Relaxed surfaces of Nb5CrAsTe7 (Pm)

Miller indices refer to the conventional cell with roughly a = 10.7 Å, b = 3.7 Å, c = 10.5 Å, beta = 119.8°. A slab's termination, or an adsorbate's site, needn't be the most stable one. Unless it was free, the lattice is the bulk crystal's, which may come from another functional.

A (10-1) slab (2 As, 2 Cr, 10 Nb and 14 Te atoms, net moment 0.8 μB), relaxed in r2SCAN with the first 14 atoms held:
28
Lattice="3.6832 0 0 0 10.5834 0 0 0 31.4408" pbc="T T F"
Te 0 3.58 6.183
Te 1.842 0.365 6.356
Te 1.842 6.88 6.426
Nb 0 8.877 7.082
Nb 0 1.738 8.205
Nb 1.842 4.32 8.177
Nb 1.842 7.642 9.127
As 0 5.699 9.535
Te 0 9.727 9.611
Te 1.842 2.428 10.23
Nb 1.842 5.132 11.35
Te 1.842 7.807 12.11
Te 0 3.971 13.138
Cr 0 6.635 13.67
Te 0 9.181 15.264
Te 1.842 1.738 15.642
Te 1.842 5.948 15.658
Nb 0 3.759 16.149
Nb 1.842 9.846 17.289
Nb 0 7.373 17.351
Nb 1.842 2.629 18.272
As 0 0.649 18.715
Te 0 4.711 18.726
Te 1.842 7.991 19.352
Nb 1.842 0.072 20.544
Te 1.842 2.854 21.263
Cr 0 1.433 22.443
Te 0 9.425 22.365

A (10-1) slab (2 As, 2 Cr, 10 Nb and 14 Te atoms, net moment 0.6 μB), relaxed in r2SCAN with the first 14 atoms held:
28
Lattice="3.6832 0 0 0 10.5834 0 0 0 31.4408" pbc="T T F"
Cr 0 1.429 6.516
Te 0 9.426 6.604
Te 1.842 2.846 7.694
Nb 1.842 0.073 8.429
Te 1.842 7.974 9.576
Te 0 4.688 10.199
As 0 0.646 10.272
Nb 1.842 2.625 10.699
Nb 0 7.354 11.574
Nb 1.842 9.821 11.644
Nb 0 3.745 12.789
Te 1.842 1.731 13.331
Te 1.842 5.938 13.281
Te 0 9.164 13.67
Cr 0 6.635 15.251
Te 0 3.98 15.845
Te 1.842 7.839 16.786
Nb 1.842 5.19 17.606
Te 1.842 2.579 18.891
Te 0 9.891 19.162
As 0 5.84 19.407
Nb 1.842 7.81 19.746
Nb 0 1.861 20.843
Nb 1.842 4.537 20.839
Nb 0 9.053 21.735
Te 1.842 7.086 22.459
Te 1.842 0.476 22.613
Te 0 3.749 22.822

A (10-1) slab with H added as an adsorbate (4 As, 4 Cr, 1 H, 20 Nb and 28 Te atoms, net moment 0.8 μB), relaxed in r2SCAN with the first 28 atoms held:
57
Lattice="7.3664 0 0 0 10.5834 0 0 0 31.4408" pbc="T T F"
Te 0 3.58 6.183
Te 3.683 3.58 6.183
Te 1.842 0.365 6.356
Te 5.525 0.365 6.356
Te 1.842 6.88 6.426
Te 5.525 6.88 6.426
Nb 0 8.877 7.082
Nb 3.683 8.877 7.082
Nb 0 1.738 8.205
Nb 3.683 1.738 8.205
Nb 1.842 4.32 8.177
Nb 5.525 4.32 8.177
Nb 1.842 7.642 9.127
Nb 5.525 7.642 9.127
As 0 5.699 9.535
As 3.683 5.699 9.535
Te 0 9.727 9.611
Te 3.683 9.727 9.611
Te 1.842 2.428 10.23
Te 5.525 2.428 10.23
Nb 1.842 5.132 11.35
Nb 5.525 5.132 11.35
Te 1.842 7.807 12.11
Te 5.525 7.807 12.11
Te 0 3.971 13.138
Te 3.683 3.971 13.138
Cr 0 6.635 13.67
Cr 3.683 6.635 13.67
Te 0.002 9.175 15.275
Te 3.681 9.175 15.275
Te 1.842 1.737 15.625
Te 5.525 1.729 15.649
Te 1.842 5.937 15.652
Te 5.525 5.954 15.661
Nb 3.693 3.754 16.144
Nb 7.356 3.754 16.144
Nb 1.842 9.82 17.291
Nb 5.525 9.856 17.308
Nb 0.028 7.365 17.363
Nb 3.656 7.365 17.363
Nb 1.842 2.638 18.254
Nb 5.525 2.616 18.277
As 3.693 0.656 18.711
As 7.357 0.656 18.711
Te 3.696 4.702 18.725
Te 7.353 4.702 18.725
Te 5.525 7.966 19.339
Te 1.842 7.986 19.379
Nb 5.525 0.023 20.549
Nb 1.842 0.111 20.53
Te 1.842 3.007 21.158
Te 5.525 2.622 21.463
Te 3.698 9.425 22.345
Te 7.351 9.425 22.345
Cr 0.353 1.417 22.564
Cr 3.33 1.417 22.564
H 1.842 1.364 23.576

A (10-1) slab with N added as an adsorbate (4 As, 4 Cr, 1 N, 20 Nb and 28 Te atoms, net moment 0.7 μB), relaxed in r2SCAN with the first 28 atoms held:
57
Lattice="7.3664 0 0 0 10.5834 0 0 0 31.4408" pbc="T T F"
Te 0 3.58 6.183
Te 3.683 3.58 6.183
Te 1.842 0.365 6.356
Te 5.525 0.365 6.356
Te 1.842 6.88 6.426
Te 5.525 6.88 6.426
Nb 0 8.877 7.082
Nb 3.683 8.877 7.082
Nb 0 1.738 8.205
Nb 3.683 1.738 8.205
Nb 1.842 4.32 8.177
Nb 5.525 4.32 8.177
Nb 1.842 7.642 9.127
Nb 5.525 7.642 9.127
As 0 5.699 9.535
As 3.683 5.699 9.535
Te 0 9.727 9.611
Te 3.683 9.727 9.611
Te 1.842 2.428 10.23
Te 5.525 2.428 10.23
Nb 1.842 5.132 11.35
Nb 5.525 5.132 11.35
Te 1.842 7.807 12.11
Te 5.525 7.807 12.11
Te 0 3.971 13.138
Te 3.683 3.971 13.138
Cr 0 6.635 13.67
Cr 3.683 6.635 13.67
Te 3.684 9.166 15.285
Te 7.366 9.166 15.285
Te 1.842 1.739 15.613
Te 5.525 1.733 15.65
Te 1.842 5.944 15.659
Te 5.525 5.951 15.658
Nb 3.69 3.761 16.142
Nb 7.36 3.761 16.142
Nb 1.842 9.861 17.291
Nb 5.525 9.853 17.305
Nb 0.005 7.354 17.375
Nb 3.678 7.354 17.375
Nb 1.842 2.602 18.234
Nb 5.525 2.601 18.276
As 3.69 0.651 18.71
As 7.359 0.651 18.71
Te 3.697 4.679 18.736
Te 7.353 4.679 18.736
Te 5.525 7.977 19.35
Te 1.842 8.004 19.355
Nb 1.842 0.084 20.52
Nb 5.525 0.06 20.563
Te 1.842 2.893 21.109
Te 5.525 2.63 21.495
Te 3.702 9.467 22.356
Te 7.348 9.467 22.356
Cr 0.345 1.436 22.732
Cr 3.338 1.436 22.732
N 1.842 1.544 23.655

A (10-1) slab (4 As, 4 Cr, 20 Nb and 28 Te atoms, net moment 1.9 μB), relaxed in r2SCAN with the first 28 atoms held:
56
Lattice="7.3664 0 0 0 10.5834 0 0 0 31.4408" pbc="T T F"
Te 0 3.58 6.183
Te 3.683 3.58 6.183
Te 1.842 0.365 6.356
Te 5.525 0.365 6.356
Te 1.842 6.88 6.426
Te 5.525 6.88 6.426
Nb 0 8.877 7.082
Nb 3.683 8.877 7.082
Nb 0 1.738 8.205
Nb 3.683 1.738 8.205
Nb 1.842 4.32 8.177
Nb 5.525 4.32 8.177
Nb 1.842 7.642 9.127
Nb 5.525 7.642 9.127
As 0 5.699 9.535
As 3.683 5.699 9.535
Te 0 9.727 9.611
Te 3.683 9.727 9.611
Te 1.842 2.428 10.23
Te 5.525 2.428 10.23
Nb 1.842 5.132 11.35
Nb 5.525 5.132 11.35
Te 1.842 7.807 12.11
Te 5.525 7.807 12.11
Te 0 3.971 13.138
Te 3.683 3.971 13.138
Cr 0 6.635 13.67
Cr 3.683 6.635 13.67
Te 0.003 9.18 15.272
Te 3.68 9.18 15.272
Te 1.842 1.744 15.642
Te 5.525 1.737 15.643
Te 1.842 5.942 15.652
Te 5.525 5.959 15.664
Nb 3.691 3.762 16.146
Nb 7.358 3.762 16.146
Nb 1.842 9.825 17.292
Nb 5.525 9.861 17.302
Nb 0.033 7.375 17.362
Nb 3.65 7.375 17.362
Nb 1.842 2.638 18.278
Nb 5.525 2.625 18.269
As 3.687 0.66 18.716
As 7.362 0.66 18.716
Te 3.69 4.709 18.725
Te 7.36 4.709 18.725
Te 5.525 7.975 19.338
Te 1.842 7.999 19.381
Nb 5.525 0.035 20.542
Nb 1.842 0.109 20.549
Te 1.842 3.013 21.248
Te 5.525 2.722 21.329
Te 3.697 9.436 22.366
Te 7.352 9.436 22.366
Cr 0.187 1.439 22.459
Cr 3.496 1.439 22.459
